Relaxed structures: Cmce LaOS(201) on Fm-3m MgO(100)

1 cell of LaOS(201) on 6 of MgO(100), with [010] along [011]; the film is strained by +0.1% and −0.2% in the plane and +0.2% along its normal. The learned potential PET-MAD placed the film on the substrate, for up to three pairs of terminations. DFT then relaxed up to 6 Å on each side of the interface, with the rest of the substrate held and the rest of the film rigid, and the same atoms of each slab alone.

The interface (18 La, 54 Mg, 72 O and 18 S atoms), relaxed in r2SCAN+rVV10:
162
Lattice="-5.9181 0 0 -2.9591 -8.8772 0 0 0 53.76" pbc="T T F"
O -7.4 -7.398 7.414
O -4.441 -7.398 7.414
Mg -5.921 -5.918 7.43
Mg -2.962 -5.918 7.43
O -4.441 -4.439 7.414
O -1.482 -4.439 7.414
Mg -5.921 -2.959 7.43
Mg -2.962 -2.959 7.43
O -4.441 -1.48 7.414
O -1.482 -1.48 7.414
Mg -2.962 0 7.43
Mg -0.003 0 7.43
Mg -7.4 -7.398 9.518
Mg -4.441 -7.398 9.518
O -5.921 -5.919 9.537
O -2.962 -5.919 9.537
Mg -4.441 -4.439 9.518
Mg -1.482 -4.439 9.518
O -5.921 -2.96 9.537
O -2.962 -2.96 9.537
Mg -4.441 -1.48 9.518
Mg -1.482 -1.48 9.518
O -2.962 -0.001 9.537
O -0.003 -0.001 9.537
O -7.399 -7.398 11.63
O -4.44 -7.398 11.63
Mg -5.92 -5.918 11.612
Mg -2.961 -5.918 11.612
O -4.44 -4.439 11.63
O -1.481 -4.439 11.63
Mg -5.92 -2.959 11.612
Mg -2.961 -2.959 11.612
O -4.44 -1.48 11.63
O -1.481 -1.48 11.63
Mg -2.961 0 11.612
Mg -0.002 0 11.612
Mg -7.398 -7.398 13.712
Mg -4.439 -7.398 13.712
O -5.918 -5.918 13.712
O -2.959 -5.918 13.712
Mg -4.439 -4.439 13.712
Mg -1.48 -4.439 13.712
O -5.918 -2.959 13.712
O -2.959 -2.959 13.712
Mg -4.439 -1.48 13.712
Mg -1.48 -1.48 13.712
O -2.959 0 13.712
O 0 0 13.712
O -7.398 -7.398 15.805
O -4.439 -7.398 15.805
Mg -5.918 -5.918 15.805
Mg -2.959 -5.918 15.805
O -4.439 -4.439 15.805
O -1.48 -4.439 15.805
Mg -5.918 -2.959 15.805
Mg -2.959 -2.959 15.805
O -4.439 -1.48 15.805
O -1.48 -1.48 15.805
Mg -2.959 0 15.805
Mg 0 0 15.805
Mg -7.398 -7.398 17.897
Mg -4.439 -7.398 17.897
O -5.918 -5.918 17.897
O -2.959 -5.918 17.897
Mg -4.439 -4.439 17.897
Mg -1.48 -4.439 17.897
O -5.918 -2.959 17.897
O -2.959 -2.959 17.897
Mg -4.439 -1.48 17.897
Mg -1.48 -1.48 17.897
O -2.959 0 17.897
O 0 0 17.897
Mg -5.917 -8.871 19.998
Mg -2.959 -8.869 20.005
O -7.399 -7.392 20.006
O -4.438 -7.393 20.002
Mg -5.919 -5.922 20.005
Mg -2.959 -5.921 20.001
O -7.396 -4.443 20.004
O -4.44 -4.442 19.997
Mg -5.918 -2.963 19.995
Mg -2.957 -2.967 19.998
O -4.438 -1.482 19.997
O -1.478 -1.484 20
O -5.913 -8.87 22.084
O -2.961 -8.874 22.093
Mg -7.387 -7.399 22.123
Mg -4.453 -7.393 22.134
O -5.912 -5.909 22.13
O -2.973 -5.904 22.12
Mg -7.378 -4.458 22.126
Mg -4.457 -4.455 22.08
O -5.906 -2.977 22.111
O -2.964 -2.987 22.086
Mg -4.435 -1.468 22.088
Mg -1.473 -1.465 22.082
Mg -2.924 -2.918 24.119
O -4.396 -1.492 24.131
O -7.428 -7.434 24.226
O -4.431 -7.401 24.235
Mg -2.944 -5.961 24.153
O -1.499 -4.421 24.24
Mg -5.937 -2.901 24.176
O -1.492 -1.475 24.163
Mg -5.915 -0.022 24.238
Mg -2.959 -0.005 24.184
Mg -5.988 -6 24.504
O -4.404 -4.402 24.505
O -6.062 -5.943 26.598
S -6.014 -1.641 26.729
La -4.63 -4.272 26.969
S -4.403 -1.394 28.086
La -7.27 -6.349 28.41
O -2.941 -4.583 28.629
O -5.987 -4.44 28.938
La -1.491 -2.579 29.168
S -3.714 -8.406 29.31
S -5.272 -7.481 30.386
La -4.454 -4.377 30.697
O -3.001 -2.491 30.979
O -5.969 -2.525 31.09
La -4.562 -0.632 31.314
S -2.245 -6.455 31.505
S -6.716 -5.45 32.65
La -1.571 -2.369 32.901
O -6.045 -0.505 33.219
O -3.087 -0.503 33.219
La -4.529 -7.514 33.536
S -3.755 -4.434 33.783
S -5.3 -3.471 34.859
La -4.529 -0.389 35.108
O -5.971 -7.4 35.425
O -3.013 -7.399 35.425
La -7.489 -5.534 35.742
S -2.345 -2.452 35.993
S -0.798 -1.487 37.064
La -4.53 -7.283 37.315
O -6.046 -5.417 37.632
O -3.086 -5.418 37.632
La -4.529 -3.551 37.949
S -3.755 -0.47 38.196
S -8.259 -8.385 39.273
La -7.488 -5.303 39.522
O -5.971 -3.436 39.838
O -3.013 -3.436 39.839
La -1.571 -1.571 40.155
S -5.304 -7.366 40.407
S -3.811 -6.342 41.497
La -4.541 -3.321 41.717
O -3.136 -1.384 41.98
O -6.113 -1.532 42.074
La -7.598 -8.467 42.299
S -6.758 -5.338 42.621
S -2.366 -4.369 43.719
La -1.818 -1.402 43.916
O -3.221 -8.406 44.075
O -6.148 -8.236 44.336
La -4.467 -6.484 44.567
S -4.688 -2.439 44.931
La -7.803 -8.511 45.963
O -3.37 -6.981 46.36
S -3.297 -2.142 46.464

The strained slab of Cmce LaOS(201) alone (18 La, 18 O and 18 S atoms), relaxed in r2SCAN+rVV10:
54
Lattice="-5.9181 0 0 -2.9591 -8.8772 0 0 0 33.6" pbc="T T F"
S -5.721 -1.853 6.874
O -5.987 -6.021 6.985
La -4.564 -4.45 7.278
S -4.313 -1.565 8.416
La -7.183 -6.415 8.752
O -2.853 -4.664 8.915
O -5.857 -4.479 9.22
La -1.32 -2.585 9.396
S -3.582 -8.474 9.562
S -5.108 -7.524 10.665
La -4.3 -4.381 10.954
O -2.848 -2.497 11.216
O -5.833 -2.548 11.361
La -4.428 -0.661 11.583
S -8.056 -6.488 11.811
S -6.584 -5.477 12.911
La -1.438 -2.396 13.161
O -5.913 -0.531 13.479
O -2.955 -0.53 13.479
La -4.396 -7.541 13.796
S -3.622 -4.46 14.043
S -5.168 -3.498 15.119
La -4.396 -0.416 15.368
O -5.838 -7.426 15.685
O -2.88 -7.426 15.685
La -7.356 -5.561 16.002
S -2.212 -2.479 16.254
S -0.665 -1.514 17.324
La -4.397 -7.31 17.575
O -5.914 -5.444 17.892
O -2.954 -5.445 17.892
La -4.396 -3.578 18.209
S -3.622 -0.497 18.456
S -8.127 -8.412 19.533
La -7.355 -5.33 19.782
O -5.838 -3.463 20.098
O -2.88 -3.462 20.099
La -1.438 -1.598 20.416
S -5.171 -7.393 20.667
S -3.679 -6.369 21.758
La -4.409 -3.348 21.977
O -3.003 -1.41 22.24
O -5.981 -1.558 22.334
La -7.465 -8.493 22.56
S -6.626 -5.364 22.881
S -2.233 -4.396 23.979
La -1.685 -1.429 24.177
O -3.089 -8.433 24.335
O -6.015 -8.263 24.596
La -4.334 -6.511 24.827
S -4.556 -2.466 25.192
La -7.67 -8.538 26.223
O -3.237 -7.008 26.62
S -3.165 -2.169 26.724
